Relaxed surfaces of Sr2Ba4TiMnMg2Mo2O18 (Immm)

Miller indices refer to the conventional cell with roughly a = 17.0 Å, b = 8.0 Å, c = 5.6 Å. A slab's termination, or an adsorbate's site, needn't be the most stable one. Unless it was free, the lattice is the bulk crystal's, which may come from another functional.

A (301) slab with O added as an adsorbate (Ba16Mg8Mn4Mo8O73Sr8Ti4, net moment 2 μB), relaxed in r2SCAN+U with the first 52 atoms held:
121
Lattice="12.6381 0 0 -4.9977 15.0888 0 0 0 23.7426" pbc="T T F"
O 3.925 1.3 6.6
O 1.425 8.843 6.6
Ba 6.448 0.078 6.735
O 7.568 2.507 6.678
Ba 5.22 3.786 6.735
O 6.359 6.293 6.659
Ba 3.949 7.622 6.735
O 5.069 10.052 6.678
Ba 2.721 11.331 6.735
O 3.86 13.837 6.659
O 10.972 3.634 6.765
O 8.473 11.178 6.765
Sr 9.896 1.31 7.003
Sr 8.721 4.856 7.003
Sr 7.397 8.854 7.003
Sr 6.222 12.401 7.003
Mo 3.657 1.211 8.348
Mo 1.158 8.755 8.347
Mo -1.149 3.805 8.506
O 0.563 4.373 8.51
O 4.468 5.667 8.496
O 8.175 6.894 8.493
Mo -3.648 11.35 8.506
O -1.936 11.917 8.51
O 1.969 13.211 8.496
O 5.676 14.438 8.494
O 1.956 0.648 8.587
O 8.164 0.567 8.626
O 5.66 1.875 8.615
O 11.873 1.913 8.574
O 3.301 3.056 8.598
O 6.888 4.419 8.625
O 10.668 5.553 8.574
Mn 6.303 6.274 8.578
O 1.973 7.063 8.598
O 5.665 8.112 8.625
O -0.543 8.192 8.586
O 3.161 9.419 8.615
O 9.375 9.457 8.574
O 0.802 10.6 8.598
O 4.389 11.964 8.625
O 8.169 13.098 8.574
Mn 3.805 13.818 8.578
O -0.525 14.607 8.598
Mg 12.634 -0.001 8.732
O 9.333 3.092 8.694
Mg 10.136 7.543 8.732
O 6.834 10.636 8.694
Ti 7.503 2.484 8.768
Mg 2.545 5.029 8.812
Ti 5.004 10.029 8.768
Mg 0.046 12.573 8.812
O 11.336 3.8 10.479
O 6.243 6.256 10.491
O 8.854 11.258 10.472
O 3.729 13.791 10.481
O 3.855 1.273 10.563
Sr 5.001 3.824 10.583
Ba 8.802 4.981 10.627
Sr 3.832 7.462 10.605
O 1.308 8.805 10.571
Ba 7.547 8.79 10.621
Sr 2.55 11.428 10.603
Sr 1.317 14.996 10.603
O 0.005 0.005 10.71
Ba 10.183 1.187 10.676
Ba 1.191 2.451 10.712
O 7.402 2.488 10.69
O 2.673 5.118 10.745
Ba 0.092 6.201 10.674
O 10.132 7.537 10.706
O 4.937 9.965 10.689
Ba -1.222 10.16 10.661
Ba 6.38 12.681 10.673
Ba -2.582 13.855 10.706
O 0.219 12.57 10.779
Ti 3.685 1.259 12.358
Mg 6.345 6.279 12.429
Ti 1.219 8.789 12.353
Mg 3.851 13.841 12.419
O 3.271 3.19 12.537
O 0.778 4.439 12.536
Mo 10.108 7.527 12.511
O -1.755 11.989 12.472
O 2.005 0.662 12.635
O 7.988 0.729 12.591
O 12.041 1.786 12.622
Mg -1.13 3.757 12.612
O 6.823 4.215 12.618
Mn 2.486 5.005 12.597
O 1.949 6.946 12.597
O 8.333 6.944 12.65
O -0.646 8.137 12.584
O 5.515 8.231 12.607
O 0.691 10.614 12.627
Mg -3.69 11.396 12.586
O 4.362 11.724 12.578
Mn -0.098 12.579 12.628
O 8.223 13.3 12.617
O -0.47 14.437 12.558
O 9.402 3.138 12.677
O 6.928 10.635 12.68
O 5.73 14.459 12.709
O -1.908 5.81 12.81
O -3.043 9.282 12.807
Mo 7.729 2.564 12.872
O 4.423 5.67 12.931
O 2.964 9.34 12.888
Mo 5.241 10.094 12.85
O 2.011 13.185 12.904
Mo 7.495 15.043 12.947
O 5.446 1.78 13.005
Ba 2.441 11.273 14.429
O 0.192 12.623 14.42
Ba 4.928 3.706 14.472
O 2.705 5.074 14.491
Ba 3.66 7.506 14.457
Ba 1.217 15.025 14.456
O 0.051 0.015 14.632
O 7.445 2.472 14.615
O 4.912 9.986 14.59

A (301) slab with O added as an adsorbate (Ba16Mg8Mn4Mo8O73Sr8Ti4), relaxed in r2SCAN+U with the first 52 atoms held:
121
Lattice="12.6381 0 0 -4.9977 15.0888 0 0 0 23.7426" pbc="T T F"
O 3.925 1.3 6.6
O 1.425 8.843 6.6
Ba 6.448 0.078 6.735
O 7.568 2.507 6.678
Ba 5.22 3.786 6.735
O 6.359 6.293 6.659
Ba 3.949 7.622 6.735
O 5.069 10.052 6.678
Ba 2.721 11.331 6.735
O 3.86 13.837 6.659
O 10.972 3.634 6.765
O 8.473 11.178 6.765
Sr 9.896 1.31 7.003
Sr 8.721 4.856 7.003
Sr 7.397 8.854 7.003
Sr 6.222 12.401 7.003
Mo 3.657 1.211 8.348
Mo 1.158 8.755 8.347
Mo -1.149 3.805 8.506
O 0.563 4.373 8.51
O 4.468 5.667 8.496
O 8.175 6.894 8.493
Mo -3.648 11.35 8.506
O -1.936 11.917 8.51
O 1.969 13.211 8.496
O 5.676 14.438 8.494
O 1.956 0.648 8.587
O 8.164 0.567 8.626
O 5.66 1.875 8.615
O 11.873 1.913 8.574
O 3.301 3.056 8.598
O 6.888 4.419 8.625
O 10.668 5.553 8.574
Mn 6.303 6.274 8.578
O 1.973 7.063 8.598
O 5.665 8.112 8.625
O -0.543 8.192 8.586
O 3.161 9.419 8.615
O 9.375 9.457 8.574
O 0.802 10.6 8.598
O 4.389 11.964 8.625
O 8.169 13.098 8.574
Mn 3.805 13.818 8.578
O -0.525 14.607 8.598
Mg 12.634 -0.001 8.732
O 9.333 3.092 8.694
Mg 10.136 7.543 8.732
O 6.834 10.636 8.694
Ti 7.503 2.484 8.768
Mg 2.545 5.029 8.812
Ti 5.004 10.029 8.768
Mg 0.046 12.573 8.812
O 11.328 3.796 10.472
O 6.259 6.263 10.479
O 8.855 11.262 10.472
O 3.725 13.791 10.483
O 3.846 1.276 10.568
Sr 4.994 3.835 10.618
Ba 8.8 4.987 10.619
Sr 3.85 7.44 10.624
O 1.303 8.803 10.576
Ba 7.55 8.799 10.62
Sr 2.55 11.418 10.603
Sr 1.321 14.996 10.591
O 0.003 0.001 10.707
Ba 10.178 1.178 10.67
Ba 1.194 2.43 10.701
O 7.407 2.482 10.689
Ba 0.082 6.209 10.657
O 10.133 7.542 10.704
O 4.936 9.983 10.688
Ba -1.221 10.161 10.663
Ba 6.378 12.682 10.672
Ba -2.584 13.842 10.701
O 2.676 5.127 10.782
O 0.217 12.58 10.776
Ti 3.695 1.201 12.363
Mg 6.369 6.292 12.416
Ti 1.222 8.773 12.359
Mg 3.845 13.839 12.423
O 0.744 4.42 12.474
Mo 10.11 7.534 12.51
O -1.749 11.985 12.477
O 1.995 0.661 12.634
O 7.977 0.726 12.588
O 12.038 1.784 12.617
O 3.229 3.212 12.561
Mg -1.169 3.74 12.583
O 6.853 4.219 12.598
Mn 2.412 4.944 12.636
O 1.892 6.964 12.625
O -0.661 8.161 12.591
O 5.533 8.261 12.588
O 0.691 10.657 12.624
Mg -3.683 11.397 12.591
O 4.352 11.736 12.58
Mn -0.078 12.551 12.627
O 8.225 13.303 12.618
O -0.484 14.463 12.561
O 9.413 3.128 12.67
O 8.338 6.944 12.652
O 6.931 10.661 12.683
O 5.728 14.458 12.708
O -1.901 5.814 12.798
O -3.059 9.287 12.798
Mo 5.248 10.112 12.848
Mo 7.734 2.566 12.862
O 4.494 5.709 12.876
O 2.957 9.345 12.885
O 1.996 13.194 12.921
Mo 7.493 15.042 12.947
O 5.43 1.82 12.992
Ba 4.938 3.763 14.44
O 2.681 5.07 14.406
Ba 3.691 7.486 14.419
Ba 2.446 11.271 14.437
O 0.203 12.635 14.43
Ba 1.206 15.051 14.454
O 0.046 0.018 14.633
O 7.443 2.477 14.605
O 4.913 9.99 14.585

A (301) slab with O2H added as an adsorbate (Ba16HMg8Mn4Mo8O74Sr8Ti4, net moment 3 μB), relaxed in r2SCAN+U with the first 52 atoms held:
123
Lattice="12.6381 0 0 -4.9977 15.0888 0 0 0 23.7426" pbc="T T F"
O 3.925 1.3 6.6
O 1.425 8.843 6.6
Ba 6.448 0.078 6.735
O 7.568 2.507 6.678
Ba 5.22 3.786 6.735
O 6.359 6.293 6.659
Ba 3.949 7.622 6.735
O 5.069 10.052 6.678
Ba 2.721 11.331 6.735
O 3.86 13.837 6.659
O 10.972 3.634 6.765
O 8.473 11.178 6.765
Sr 9.896 1.31 7.003
Sr 8.721 4.856 7.003
Sr 7.397 8.854 7.003
Sr 6.222 12.401 7.003
Mo 3.657 1.211 8.348
Mo 1.158 8.755 8.347
Mo -1.149 3.805 8.506
O 0.563 4.373 8.51
O 4.468 5.667 8.496
O 8.175 6.894 8.493
Mo -3.648 11.35 8.506
O -1.936 11.917 8.51
O 1.969 13.211 8.496
O 5.676 14.438 8.494
O 1.956 0.648 8.587
O 8.164 0.567 8.626
O 5.66 1.875 8.615
O 11.873 1.913 8.574
O 3.301 3.056 8.598
O 6.888 4.419 8.625
O 10.668 5.553 8.574
Mn 6.303 6.274 8.578
O 1.973 7.063 8.598
O 5.665 8.112 8.625
O -0.543 8.192 8.586
O 3.161 9.419 8.615
O 9.375 9.457 8.574
O 0.802 10.6 8.598
O 4.389 11.964 8.625
O 8.169 13.098 8.574
Mn 3.805 13.818 8.578
O -0.525 14.607 8.598
Mg 12.634 -0.001 8.732
O 9.333 3.092 8.694
Mg 10.136 7.543 8.732
O 6.834 10.636 8.694
Ti 7.503 2.484 8.768
Mg 2.545 5.029 8.812
Ti 5.004 10.029 8.768
Mg 0.046 12.573 8.812
O 11.34 3.775 10.472
O 6.278 6.268 10.471
O 8.842 11.288 10.479
O 3.744 13.799 10.45
Ba 10.082 1.203 10.631
O 3.862 1.292 10.557
Ba 8.791 4.991 10.628
Sr 3.879 7.444 10.643
O 1.293 8.797 10.583
Ba 7.554 8.81 10.637
Sr 2.5 11.448 10.637
Ba 6.33 12.598 10.632
Sr 1.325 14.93 10.615
Ba 1.243 2.468 10.665
O 7.429 2.469 10.674
Sr 5.027 3.847 10.652
Ba 0.084 6.247 10.655
O 10.132 7.537 10.698
O 4.953 10.012 10.675
Ba -1.211 10.187 10.685
O 0.139 12.578 10.736
Ba -2.471 13.765 10.707
O 12.604 0 10.786
O 2.65 5.13 10.853
Ti 3.722 1.158 12.346
O 0.737 4.392 12.439
Mg 6.404 6.309 12.412
Ti 1.24 8.791 12.374
Mg 3.827 13.826 12.384
O 1.951 0.652 12.498
Mg -1.234 3.764 12.546
Mo 10.124 7.535 12.504
O -1.772 11.964 12.512
O 5.744 14.469 12.497
O 7.987 0.715 12.585
O 3.166 3.182 12.592
O 6.88 4.195 12.578
O -0.698 8.173 12.606
O 5.545 8.301 12.572
O 0.679 10.668 12.633
Mg -3.646 11.354 12.64
O 4.372 11.765 12.582
O -0.54 14.495 12.574
O -0.535 1.816 12.71
O 9.418 3.098 12.679
Mn 2.354 4.878 12.695
O 8.351 6.917 12.657
O 1.805 7.01 12.683
O 6.931 10.698 12.711
Mn -0.047 12.519 12.703
O 1.985 13.197 12.745
O -4.384 13.357 12.743
Mo 7.514 15.045 12.732
O -1.886 5.786 12.755
O 9.536 9.269 12.779
Mo 7.728 2.539 12.888
O 4.589 5.722 12.853
O 2.971 9.373 12.864
Mo 5.242 10.14 12.88
O 5.429 1.839 12.964
O 2.61 5.05 14.307
Ba 4.939 3.796 14.39
Ba 3.704 7.463 14.36
Ba 2.337 11.354 14.45
Ba 1.142 14.923 14.448
O 0.144 12.611 14.5
O 7.427 2.471 14.621
O 4.904 9.996 14.606
O 6.881 14.965 14.633
H 0.419 1.371 14.733
O 0.569 0.408 14.8

A (301) slab with O2H added as an adsorbate (Ba16HMg8Mn4Mo8O74Sr8Ti4, net moment 0.2 μB), relaxed in r2SCAN+U with the first 52 atoms held:
123
Lattice="12.6381 0 0 -4.9977 15.0888 0 0 0 23.7426" pbc="T T F"
O 3.925 1.3 6.6
O 1.425 8.843 6.6
Ba 6.448 0.078 6.735
O 7.568 2.507 6.678
Ba 5.22 3.786 6.735
O 6.359 6.293 6.659
Ba 3.949 7.622 6.735
O 5.069 10.052 6.678
Ba 2.721 11.331 6.735
O 3.86 13.837 6.659
O 10.972 3.634 6.765
O 8.473 11.178 6.765
Sr 9.896 1.31 7.003
Sr 8.721 4.856 7.003
Sr 7.397 8.854 7.003
Sr 6.222 12.401 7.003
Mo 3.657 1.211 8.348
Mo 1.158 8.755 8.347
Mo -1.149 3.805 8.506
O 0.563 4.373 8.51
O 4.468 5.667 8.496
O 8.175 6.894 8.493
Mo -3.648 11.35 8.506
O -1.936 11.917 8.51
O 1.969 13.211 8.496
O 5.676 14.438 8.494
O 1.956 0.648 8.587
O 8.164 0.567 8.626
O 5.66 1.875 8.615
O 11.873 1.913 8.574
O 3.301 3.056 8.598
O 6.888 4.419 8.625
O 10.668 5.553 8.574
Mn 6.303 6.274 8.578
O 1.973 7.063 8.598
O 5.665 8.112 8.625
O -0.543 8.192 8.586
O 3.161 9.419 8.615
O 9.375 9.457 8.574
O 0.802 10.6 8.598
O 4.389 11.964 8.625
O 8.169 13.098 8.574
Mn 3.805 13.818 8.578
O -0.525 14.607 8.598
Mg 12.634 -0.001 8.732
O 9.333 3.092 8.694
Mg 10.136 7.543 8.732
O 6.834 10.636 8.694
Ti 7.503 2.484 8.768
Mg 2.545 5.029 8.812
Ti 5.004 10.029 8.768
Mg 0.046 12.573 8.812
O 11.327 3.785 10.468
O 6.276 6.266 10.473
O 8.847 11.277 10.474
O 3.764 13.802 10.474
Ba 10.091 1.227 10.648
O 3.858 1.278 10.566
Sr 4.988 3.872 10.639
Ba 8.793 4.986 10.631
Sr 3.84 7.403 10.639
O 1.307 8.804 10.589
Ba 7.538 8.787 10.629
Sr 2.517 11.431 10.628
Ba 6.325 12.586 10.642
Sr 1.323 14.976 10.622
Ba 1.245 2.542 10.678
O 7.432 2.47 10.678
Ba 0.096 6.204 10.677
O 10.129 7.542 10.704
O 4.943 10.001 10.679
Ba -1.213 10.158 10.669
Ba -2.49 13.804 10.692
O 2.64 5.082 10.755
O 0.166 12.584 10.763
O 7.635 15.069 10.762
Ti 3.706 1.227 12.354
Mg 6.354 6.283 12.413
Ti 1.226 8.776 12.373
Mg 3.827 13.832 12.411
O 1.939 0.676 12.545
O 0.731 4.415 12.503
Mo 10.108 7.532 12.508
O -1.768 11.977 12.489
O 7.997 0.72 12.597
O 12.04 1.781 12.582
O 3.203 3.153 12.598
Mg -1.168 3.771 12.603
O 6.857 4.207 12.602
O 1.901 6.949 12.623
O -0.668 8.15 12.603
O 5.517 8.264 12.593
O 0.676 10.645 12.624
Mg -3.679 11.349 12.598
O 4.355 11.739 12.591
O -0.536 14.467 12.579
O 9.406 3.119 12.695
Mn 2.424 4.973 12.687
O 8.33 6.948 12.651
O 6.917 10.658 12.702
Mn -0.09 12.546 12.674
O 8.211 13.296 12.663
O 5.77 14.456 12.702
Mo 7.519 15.037 12.7
O 4.487 5.684 12.783
O -1.921 5.806 12.785
O -3.07 9.289 12.785
O 1.984 13.196 12.807
Mo 7.72 2.558 12.898
O 2.946 9.343 12.921
Mo 5.231 10.101 12.887
O 5.445 1.807 12.967
H 1.246 1.777 14.137
Ba 4.861 3.778 14.448
Ba 3.657 7.405 14.436
Ba 2.381 11.312 14.433
O 0.134 12.61 14.448
Ba 1.165 14.986 14.444
O 2.628 5.049 14.467
O 0.264 0.247 14.572
O 7.425 2.46 14.629
O 4.905 9.992 14.616
O 0.901 1.438 14.991

A (301) slab with O2H added as an adsorbate (Ba16HMg8Mn4Mo8O74Sr8Ti4, net moment 0.2 μB), relaxed in r2SCAN+U with the first 52 atoms held:
123
Lattice="12.6381 0 0 -4.9977 15.0888 0 0 0 23.7426" pbc="T T F"
O 3.925 1.3 6.6
O 1.425 8.843 6.6
Ba 6.448 0.078 6.735
O 7.568 2.507 6.678
Ba 5.22 3.786 6.735
O 6.359 6.293 6.659
Ba 3.949 7.622 6.735
O 5.069 10.052 6.678
Ba 2.721 11.331 6.735
O 3.86 13.837 6.659
O 10.972 3.634 6.765
O 8.473 11.178 6.765
Sr 9.896 1.31 7.003
Sr 8.721 4.856 7.003
Sr 7.397 8.854 7.003
Sr 6.222 12.401 7.003
Mo 3.657 1.211 8.348
Mo 1.158 8.755 8.347
Mo -1.149 3.805 8.506
O 0.563 4.373 8.51
O 4.468 5.667 8.496
O 8.175 6.894 8.493
Mo -3.648 11.35 8.506
O -1.936 11.917 8.51
O 1.969 13.211 8.496
O 5.676 14.438 8.494
O 1.956 0.648 8.587
O 8.164 0.567 8.626
O 5.66 1.875 8.615
O 11.873 1.913 8.574
O 3.301 3.056 8.598
O 6.888 4.419 8.625
O 10.668 5.553 8.574
Mn 6.303 6.274 8.578
O 1.973 7.063 8.598
O 5.665 8.112 8.625
O -0.543 8.192 8.586
O 3.161 9.419 8.615
O 9.375 9.457 8.574
O 0.802 10.6 8.598
O 4.389 11.964 8.625
O 8.169 13.098 8.574
Mn 3.805 13.818 8.578
O -0.525 14.607 8.598
Mg 12.634 -0.001 8.732
O 9.333 3.092 8.694
Mg 10.136 7.543 8.732
O 6.834 10.636 8.694
Ti 7.503 2.484 8.768
Mg 2.545 5.029 8.812
Ti 5.004 10.029 8.768
Mg 0.046 12.573 8.812
O 11.335 3.776 10.478
O 6.279 6.269 10.472
O 8.849 11.288 10.482
O 3.733 13.792 10.458
Ba 10.092 1.219 10.644
O 3.876 1.285 10.558
Sr 4.992 3.87 10.632
Ba 8.795 4.987 10.63
Sr 3.845 7.406 10.64
O 1.308 8.803 10.591
Ba 7.542 8.792 10.629
Sr 2.518 11.433 10.62
Ba 6.324 12.592 10.635
Sr 1.321 14.976 10.616
Ba 1.247 2.537 10.699
O 7.433 2.474 10.679
Ba 0.103 6.208 10.675
O 10.133 7.544 10.704
O 4.949 9.998 10.68
Ba -1.209 10.161 10.672
Ba -2.483 13.805 10.694
O 2.639 5.087 10.756
O 0.167 12.58 10.762
O 7.611 15.075 10.789
Ti 3.709 1.233 12.346
Mg 6.361 6.288 12.41
Ti 1.232 8.778 12.376
Mg 3.833 13.832 12.388
O 1.969 0.65 12.502
O 0.734 4.426 12.508
Mo 10.112 7.535 12.508
O -1.76 11.979 12.494
O 5.748 14.449 12.497
O 8.002 0.722 12.592
O 3.22 3.163 12.585
Mg -1.168 3.791 12.593
O 6.868 4.213 12.601
O 1.905 6.95 12.628
O -0.665 8.149 12.606
O 5.532 8.271 12.594
O 0.682 10.643 12.627
Mg -3.664 11.351 12.61
O 4.357 11.735 12.584
O -0.515 14.468 12.575
O -0.537 1.793 12.721
O 9.417 3.116 12.688
Mn 2.429 4.975 12.688
O 8.335 6.95 12.652
O 6.928 10.673 12.703
Mn -0.08 12.551 12.673
O -4.37 13.342 12.744
Mo 7.517 15.035 12.73
O 4.493 5.695 12.782
O -1.918 5.806 12.789
O -3.064 9.29 12.79
O 1.991 13.192 12.799
Mo 7.728 2.559 12.892
O 2.952 9.34 12.923
Mo 5.242 10.108 12.886
O 5.458 1.812 12.968
Ba 4.883 3.789 14.432
Ba 3.667 7.409 14.433
Ba 2.394 11.316 14.429
Ba 1.186 14.988 14.432
O 2.638 5.044 14.471
O 0.145 12.616 14.451
O 7.44 2.465 14.626
O 4.913 9.998 14.614
O 6.887 14.951 14.636
H 0.411 1.372 14.698
O 0.569 0.41 14.792

A (301) slab with O2H added as an adsorbate (Ba16HMg8Mn4Mo8O74Sr8Ti4, net moment 0.1 μB), relaxed in r2SCAN+U with the first 52 atoms held:
123
Lattice="12.6381 0 0 -4.9977 15.0888 0 0 0 23.7426" pbc="T T F"
O 3.925 1.3 6.6
O 1.425 8.843 6.6
Ba 6.448 0.078 6.735
O 7.568 2.507 6.678
Ba 5.22 3.786 6.735
O 6.359 6.293 6.659
Ba 3.949 7.622 6.735
O 5.069 10.052 6.678
Ba 2.721 11.331 6.735
O 3.86 13.837 6.659
O 10.972 3.634 6.765
O 8.473 11.178 6.765
Sr 9.896 1.31 7.003
Sr 8.721 4.856 7.003
Sr 7.397 8.854 7.003
Sr 6.222 12.401 7.003
Mo 3.657 1.211 8.348
Mo 1.158 8.755 8.347
Mo -1.149 3.805 8.506
O 0.563 4.373 8.51
O 4.468 5.667 8.496
O 8.175 6.894 8.493
Mo -3.648 11.35 8.506
O -1.936 11.917 8.51
O 1.969 13.211 8.496
O 5.676 14.438 8.494
O 1.956 0.648 8.587
O 8.164 0.567 8.626
O 5.66 1.875 8.615
O 11.873 1.913 8.574
O 3.301 3.056 8.598
O 6.888 4.419 8.625
O 10.668 5.553 8.574
Mn 6.303 6.274 8.578
O 1.973 7.063 8.598
O 5.665 8.112 8.625
O -0.543 8.192 8.586
O 3.161 9.419 8.615
O 9.375 9.457 8.574
O 0.802 10.6 8.598
O 4.389 11.964 8.625
O 8.169 13.098 8.574
Mn 3.805 13.818 8.578
O -0.525 14.607 8.598
Mg 12.634 -0.001 8.732
O 9.333 3.092 8.694
Mg 10.136 7.543 8.732
O 6.834 10.636 8.694
Ti 7.503 2.484 8.768
Mg 2.545 5.029 8.812
Ti 5.004 10.029 8.768
Mg 0.046 12.573 8.812
O 11.328 3.779 10.473
O 6.275 6.267 10.474
O 8.846 11.281 10.476
O 3.765 13.802 10.472
O 3.872 1.282 10.56
Sr 4.988 3.862 10.637
Ba 8.788 4.986 10.631
Sr 3.84 7.406 10.64
O 1.307 8.803 10.59
Ba 7.537 8.786 10.63
Sr 2.515 11.438 10.628
Ba 6.32 12.584 10.641
Sr 1.317 14.978 10.628
Ba 10.09 1.225 10.653
Ba 1.243 2.541 10.689
O 7.43 2.47 10.676
Ba 0.097 6.209 10.673
O 10.128 7.542 10.703
O 4.946 10.001 10.679
Ba -1.211 10.159 10.672
Ba -2.473 13.797 10.683
O 12.621 0.005 10.768
O 2.635 5.087 10.755
O 0.163 12.58 10.759
Ti 3.694 1.232 12.348
Mg 6.351 6.279 12.415
Ti 1.227 8.779 12.374
Mg 3.833 13.836 12.409
O 1.954 0.627 12.485
O 0.725 4.422 12.508
Mo 10.108 7.532 12.507
O -1.77 11.978 12.49
O 8.001 0.719 12.598
O 3.204 3.151 12.58
Mg -1.184 3.791 12.585
O 6.853 4.207 12.602
O 1.903 6.945 12.624
O -0.669 8.145 12.603
O 5.518 8.263 12.594
O 0.677 10.635 12.626
Mg -3.672 11.338 12.603
O 4.36 11.739 12.591
O -0.524 14.462 12.576
O -0.555 1.803 12.687
O 9.401 3.118 12.688
Mn 2.418 4.978 12.683
O 8.33 6.947 12.651
O 6.92 10.654 12.702
Mn -0.089 12.552 12.676
O 8.207 13.29 12.695
O 5.775 14.468 12.67
Mo 7.544 15.022 12.698
O 4.482 5.684 12.788
O 10.715 5.802 12.781
O -3.069 9.288 12.785
O 1.989 13.193 12.799
Mo 7.713 2.556 12.898
O 2.95 9.34 12.92
Mo 5.232 10.1 12.888
O 5.452 1.804 12.96
H 0.401 2.032 14.256
Ba 4.85 3.764 14.444
Ba 3.661 7.406 14.436
Ba 2.377 11.314 14.432
Ba 1.161 14.979 14.441
O 2.626 5.049 14.462
O 0.133 12.608 14.452
O 0.282 0.211 14.575
O 7.425 2.461 14.63
O 4.907 9.992 14.616
O 0.673 1.483 15.031

A (301) slab with OH added as an adsorbate (Ba16HMg8Mn4Mo8O73Sr8Ti4, net moment 0.4 μB), relaxed in r2SCAN+U with the first 52 atoms held:
122
Lattice="12.6381 0 0 -4.9977 15.0888 0 0 0 23.7426" pbc="T T F"
O 3.925 1.3 6.6
O 1.425 8.843 6.6
Ba 6.448 0.078 6.735
O 7.568 2.507 6.678
Ba 5.22 3.786 6.735
O 6.359 6.293 6.659
Ba 3.949 7.622 6.735
O 5.069 10.052 6.678
Ba 2.721 11.331 6.735
O 3.86 13.837 6.659
O 10.972 3.634 6.765
O 8.473 11.178 6.765
Sr 9.896 1.31 7.003
Sr 8.721 4.856 7.003
Sr 7.397 8.854 7.003
Sr 6.222 12.401 7.003
Mo 3.657 1.211 8.348
Mo 1.158 8.755 8.347
Mo -1.149 3.805 8.506
O 0.563 4.373 8.51
O 4.468 5.667 8.496
O 8.175 6.894 8.493
Mo -3.648 11.35 8.506
O -1.936 11.917 8.51
O 1.969 13.211 8.496
O 5.676 14.438 8.494
O 1.956 0.648 8.587
O 8.164 0.567 8.626
O 5.66 1.875 8.615
O 11.873 1.913 8.574
O 3.301 3.056 8.598
O 6.888 4.419 8.625
O 10.668 5.553 8.574
Mn 6.303 6.274 8.578
O 1.973 7.063 8.598
O 5.665 8.112 8.625
O -0.543 8.192 8.586
O 3.161 9.419 8.615
O 9.375 9.457 8.574
O 0.802 10.6 8.598
O 4.389 11.964 8.625
O 8.169 13.098 8.574
Mn 3.805 13.818 8.578
O -0.525 14.607 8.598
Mg 12.634 -0.001 8.732
O 9.333 3.092 8.694
Mg 10.136 7.543 8.732
O 6.834 10.636 8.694
Ti 7.503 2.484 8.768
Mg 2.545 5.029 8.812
Ti 5.004 10.029 8.768
Mg 0.046 12.573 8.812
O 11.343 3.751 10.482
O 6.267 6.256 10.479
O 8.838 11.305 10.483
O 3.78 13.817 10.473
Ba 10.033 1.234 10.633
O 3.805 1.263 10.594
Sr 5.014 3.9 10.63
Ba 8.791 5.004 10.643
O 1.232 8.778 10.633
Ba 7.542 8.792 10.65
Ba 6.295 12.532 10.638
Sr 1.347 14.922 10.636
O 12.627 0.005 10.709
O 7.449 2.467 10.678
Ba 1.288 2.604 10.675
Ba 0.096 6.262 10.676
Sr 3.808 7.464 10.668
O 10.131 7.533 10.704
O 4.981 10.022 10.656
Ba -1.19 10.143 10.687
Sr 2.491 11.394 10.676
O 0.116 12.628 10.739
Ba -2.404 13.747 10.689
O 2.662 5.03 10.757
Ti 3.732 1.231 12.378
Mg 6.34 6.317 12.424
Mg 3.844 13.804 12.415
O 0.731 4.439 12.49
O 1.966 6.908 12.542
Mo 10.115 7.529 12.514
Ti 1.28 8.807 12.494
O -1.775 11.96 12.506
Mo 7.606 15.084 12.514
O 1.831 0.613 12.606
O 8.013 0.718 12.599
O 3.182 3.103 12.625
Mg -1.173 3.807 12.608
O 6.858 4.195 12.6
O -0.702 8.131 12.643
O 5.535 8.264 12.601
O 0.704 10.697 12.552
Mg -3.667 11.332 12.63
O 4.373 11.774 12.591
O -0.6 14.497 12.623
O 9.417 3.11 12.705
Mn 2.423 5.004 12.662
O 8.323 6.929 12.653
O 3.07 9.386 12.673
O 6.897 10.666 12.697
Mn -0.06 12.53 12.69
O 1.954 13.221 12.74
O 5.827 14.504 12.651
O -0.567 1.754 12.799
O 4.467 5.649 12.785
O 10.709 5.781 12.777
O 9.54 9.277 12.781
O -4.424 13.359 12.804
O 5.451 1.8 12.934
Mo 7.731 2.552 12.899
Mo 5.196 10.103 12.881
Ba 4.902 3.772 14.423
O 2.657 5.071 14.44
Ba 1.165 14.926 14.434
Ba 3.588 7.503 14.489
Ba 2.29 11.236 14.511
O 0.13 12.6 14.478
O 7.417 2.454 14.628
O 1.322 8.802 14.646
O 4.868 9.997 14.609
H 0.449 8.484 14.892
